Relaxed structures: Pm-3m RuAl(100) on Pnma SrHfO3(010)

4 cells of RuAl(100) on 1 of SrHfO3(010), with [001] along [001]; the film is strained by −3.0% and −3.3% in the plane and +3.5% along its normal. The learned potential PET-MAD placed the film on the substrate, for up to three pairs of terminations. DFT then relaxed up to 6 Å on each side of the interface, with the rest of the substrate held and the rest of the film rigid, and the same atoms of each slab alone.

The strained slab of Pm-3m RuAl(100) alone (16 Al and 16 Ru atoms), relaxed in r2SCAN+rVV10:
32
Lattice="5.7614 0 0 0 5.779 0 0 0 24" pbc="T T F"
Ru 4.149 1.284 6.758
Ru 1.605 1.625 6.757
Ru 1.268 4.173 6.757
Ru 4.484 4.514 6.758
Al 0.064 0.078 8.275
Al 5.689 2.831 8.275
Al 2.945 2.968 8.275
Al 2.808 5.72 8.275
Ru 4.296 1.433 9.771
Ru 1.456 1.475 9.771
Ru 1.415 4.323 9.772
Ru 4.337 4.365 9.772
Al 0.005 0.02 11.313
Al 2.865 0 11.313
Al 2.886 2.909 11.313
Al 5.746 2.889 11.313
Ru 1.435 1.455 12.819
Ru 4.316 1.455 12.819
Ru 1.435 4.344 12.819
Ru 4.316 4.344 12.819
Al 2.876 0.01 14.324
Al 5.757 0.01 14.324
Al 2.876 2.899 14.324
Al 5.757 2.899 14.324
Ru 1.435 1.453 15.877
Ru 4.316 1.453 15.877
Ru 1.435 4.343 15.877
Ru 4.316 4.343 15.877
Al 2.876 0.012 17.231
Al 5.757 0.012 17.231
Al 2.876 2.901 17.231
Al 5.757 2.901 17.231

The interface (16 Al, 10 Hf, 30 O, 16 Ru and 10 Sr atoms), relaxed in r2SCAN+rVV10:
82
Lattice="5.7614 0 0 0 5.779 0 0 0 44.8" pbc="T T F"
O 3.241 2.734 6.989
O 5.402 5.622 6.989
Sr 2.999 0.218 7.129
Sr 5.648 3.11 7.133
O 1.177 1.712 8.751
O 1.706 4.602 8.752
Hf 0.015 0.022 8.985
Hf 2.866 2.91 8.985
O 4.068 1.192 9.272
O 4.577 4.08 9.273
O 0.386 0.096 11.068
Sr 5.743 2.741 11.085
O 2.497 2.986 11.068
Sr 2.902 5.629 11.083
O 4.139 1.263 12.808
O 4.503 4.152 12.808
Hf 0 0 13.099
Hf 2.881 2.889 13.099
O 1.258 1.627 13.39
O 1.622 4.516 13.39
Sr 2.851 0.141 15.136
O 3.273 2.81 15.136
Sr 0.03 3.031 15.136
O 5.369 5.7 15.136
O 1.258 1.627 16.881
O 1.622 4.516 16.881
Hf 0 0 17.172
Hf 2.881 2.889 17.172
O 4.139 1.263 17.464
O 4.503 4.152 17.464
O 0.393 0.079 19.209
Sr 5.731 2.748 19.209
O 2.488 2.969 19.209
Sr 2.91 5.638 19.209
O 4.096 1.222 21.008
O 4.545 4.111 21.008
Hf 2.861 2.883 21.235
Hf 0.019 5.773 21.235
O 1.193 1.692 21.521
O 1.686 4.581 21.521
Sr 2.899 0.09 23.34
O 3.182 2.838 23.284
Sr 5.741 2.979 23.34
O 5.459 5.729 23.284
O 1.434 1.471 25.196
O 1.444 4.36 25.194
Hf 5.755 0.028 25.306
Hf 2.885 2.918 25.307
O 4.317 1.461 25.417
O 4.322 4.351 25.417
Al 1.439 1.468 27.375
Al 4.318 1.466 27.364
Al 1.438 4.358 27.376
Al 4.322 4.356 27.364
Ru 5.761 0.022 28.565
Ru 2.879 2.912 28.564
Ru 2.879 0.022 28.771
Ru 5.76 2.911 28.771
Al 1.439 1.466 30.264
Al 4.32 1.466 30.262
Al 1.439 4.356 30.264
Al 4.32 4.356 30.262
Ru 2.88 0.022 31.803
Ru 5.76 0.022 31.788
Ru 2.879 2.911 31.788
Ru 5.76 2.911 31.803
Al 1.439 1.466 33.307
Al 4.32 1.466 33.307
Al 1.439 4.356 33.307
Al 4.32 4.356 33.307
Ru 0 0.021 34.832
Ru 2.881 0.021 34.832
Ru 0 2.911 34.832
Ru 2.881 2.911 34.832
Al 1.441 1.466 36.351
Al 4.322 1.466 36.351
Al 1.441 4.356 36.351
Al 4.322 4.356 36.351
Ru 0.001 0.022 37.824
Ru 2.882 0.022 37.824
Ru 0.001 2.912 37.824
Ru 2.882 2.912 37.824

The strained slab of Pm-3m RuAl(100) alone (16 Al and 16 Ru atoms), relaxed in r2SCAN+rVV10:
32
Lattice="5.7614 0 0 0 5.779 0 0 0 24" pbc="T T F"
Al 1.437 1.466 6.791
Al 4.317 1.466 6.791
Al 1.437 4.356 6.791
Al 4.317 4.356 6.791
Ru 2.877 0.021 8.102
Ru 5.758 0.021 8.102
Ru 2.877 2.911 8.102
Ru 5.758 2.911 8.102
Al 1.437 1.466 9.677
Al 4.318 1.466 9.677
Al 1.437 4.356 9.677
Al 4.318 4.356 9.677
Ru 2.877 0.021 11.198
Ru 5.758 0.021 11.198
Ru 2.877 2.911 11.198
Ru 5.758 2.911 11.198
Al 1.437 1.466 12.707
Al 4.317 1.466 12.707
Al 1.437 4.356 12.707
Al 4.317 4.356 12.707
Ru 2.878 0.021 14.232
Ru 5.759 0.021 14.232
Ru 2.878 2.911 14.232
Ru 5.759 2.911 14.232
Al 1.439 1.466 15.751
Al 4.319 1.466 15.751
Al 1.439 4.356 15.751
Al 4.319 4.356 15.751
Ru 2.879 0.022 17.224
Ru 5.76 0.022 17.224
Ru 2.879 2.911 17.224
Ru 5.76 2.911 17.224

The interface (16 Al, 10 Hf, 30 O, 16 Ru and 10 Sr atoms), relaxed in r2SCAN+rVV10:
82
Lattice="5.7614 0 0 0 5.779 0 0 0 44.8" pbc="T T F"
O 4.234 1.351 6.765
O 4.414 4.239 6.758
Hf 5.706 0.008 7.014
Hf 2.937 2.899 7.014
O 1.383 1.493 7.196
O 1.503 4.384 7.196
Sr 2.836 0.076 8.828
Sr 0.044 2.965 8.825
O 3.25 2.837 8.954
O 5.396 5.722 8.953
O 1.238 1.646 10.694
O 1.643 4.537 10.697
Hf 2.87 2.878 10.999
Hf 0.008 5.767 11
O 4.139 1.263 11.278
O 4.503 4.152 11.278
O 0.393 0.079 13.023
Sr 5.731 2.748 13.023
O 2.488 2.969 13.023
Sr 2.91 5.638 13.023
O 4.139 1.263 14.768
O 4.503 4.152 14.768
Hf 0 0 15.059
Hf 2.881 2.889 15.059
O 1.258 1.627 15.351
O 1.622 4.516 15.351
Sr 2.851 0.141 17.096
O 3.273 2.81 17.096
Sr 0.03 3.031 17.096
O 5.369 5.7 17.096
O 1.258 1.627 18.841
O 1.622 4.516 18.841
Hf 0 0 19.133
Hf 2.881 2.889 19.133
O 4.139 1.263 19.424
O 4.503 4.152 19.424
O 0.374 0.087 21.168
Sr 5.738 2.748 21.156
O 2.505 2.963 21.168
Sr 2.901 5.641 21.157
O 4.12 1.25 22.963
O 4.522 4.137 22.951
Hf 0.009 0.015 23.224
Hf 2.861 2.91 23.226
O 1.225 1.665 23.431
O 1.659 4.56 23.405
Sr 2.902 0.202 25.055
Sr 5.678 3.072 25.054
O 3.169 2.776 25.265
O 5.511 5.643 25.264
Ru 3.007 2.631 27.416
Ru 0.047 5.542 27.401
Ru 0.361 2.336 27.695
Ru 3.199 5.241 27.69
Al 1.733 0.973 29.093
Al 4.47 1.096 29.091
Al 4.608 3.871 29.082
Al 1.599 3.983 29.086
Ru 0.24 2.461 30.582
Ru 3.079 2.505 30.61
Ru 3.122 5.348 30.591
Ru 0.201 5.395 30.607
Al 1.672 1.027 32.141
Al 4.53 1.049 32.139
Al 1.648 3.938 32.139
Al 4.554 3.916 32.138
Ru 0.22 2.483 33.652
Ru 3.1 2.483 33.652
Ru 0.22 5.372 33.652
Ru 3.1 5.372 33.652
Al 1.661 1.038 35.157
Al 4.542 1.038 35.157
Al 1.661 3.928 35.157
Al 4.542 3.928 35.157
Ru 0.22 2.482 36.71
Ru 3.101 2.482 36.71
Ru 0.22 5.371 36.71
Ru 3.101 5.371 36.71
Al 1.661 1.04 38.064
Al 4.542 1.04 38.064
Al 1.661 3.93 38.064
Al 4.542 3.93 38.064
